Crystal record: Zr3Ti3Sn2Ga (P-62m)

This crystal was modelled from Zr3Ti3Sn2Si (P-62m; itself a constructed crystal) by replacing Si by Ga.

Method
Structure relaxed by r2SCAN in our DFT code. Relaxed separately: the hybrid HSE06 (our DFT code), PBEsol (our DFT code) and the hybrid HISS+SOC (our DFT code).

Computing times, on virtual CPUs of a shared AMD EPYC server
Method | k-points | One run
r2SCAN (our DFT code) | 5×5×8 | 64 s on 1 CPU
r2SCAN (VASP) | 5×5×8 | not given
PBEsol (our DFT code) | 5×5×8 | 23 s on 1 CPU
r2SCAN-L (VASP) | 5×5×8 | not given
r2SCAN+SOC (our DFT code) | 5×5×8 | 56 s on 2 CPUs
HSE06 (our DFT code) | 5×5×8 | 57 s on 6 CPUs
HISS+SOC (our DFT code) | 5×5×8 | 4 min on 16 CPUs
One run is the wall time to compute the 9-atom cell from scratch, at fixed geometry with those k-points, plus any analysis of its bands, orbitals and charges, which differs between methods.

HSE06 tends to make a metal's bands too wide and its moments too large, so a GGA is often nearer to measurement. HISS+SOC tends to make a metal's bands too wide and its moments too large, so a GGA is often nearer to measurement. HISS is a doubly range-separated hybrid on PBE, with exact exchange only at middle range. The density of states is a broadened average over interpolated bands, and can be 20% or more from the value at the Fermi level itself.

Structure
The crystal is hexagonal (P-62m). Its primitive cell in fractional coordinates:
a, b, c = 7.376, 7.376, 3.846 Å; α, β, γ = 90°, 90°, 120°
Ga 0 0 0
Ti 0.7646 0 0.5
Ti 0.2354 0.2354 0.5
Ti 0 0.7646 0.5
Zr 0.3954 0 0
Zr 0.6046 0.6046 0
Zr 0 0.3954 0
Sn 0.3333 0.6667 0.5
Sn 0.6667 0.3333 0.5

Properties
Property | Method and value
Formation energy (eV/atom) | r2SCAN gives −0.554, HSE06 gives −0.555, PBEsol gives −0.540
Volume per atom (Å³) | r2SCAN gives 20.13, HSE06 gives 19.95, PBEsol gives 19.58, HISS+SOC gives 19.81
Bulk modulus (GPa) | PBEsol gives 122
Density of states at E_F (states/eV per atom) | r2SCAN gives 0.74, HSE06 gives 0.53, PBEsol gives 0.84, HISS+SOC gives 0.52
Shear modulus (GPa) | PBEsol gives 67
Debye temperature from elasticity (K) | PBEsol gives 386
Highest phonon at Γ (cm⁻¹) | PBEsol gives 293

It has no band gap in r2SCAN, and the states at the Fermi level are mainly Ti d and Zr d. It has none in HSE06 or HISS+SOC either.

Stability
At 0 K, PBEsol finds no imaginary vibration at the zone centre.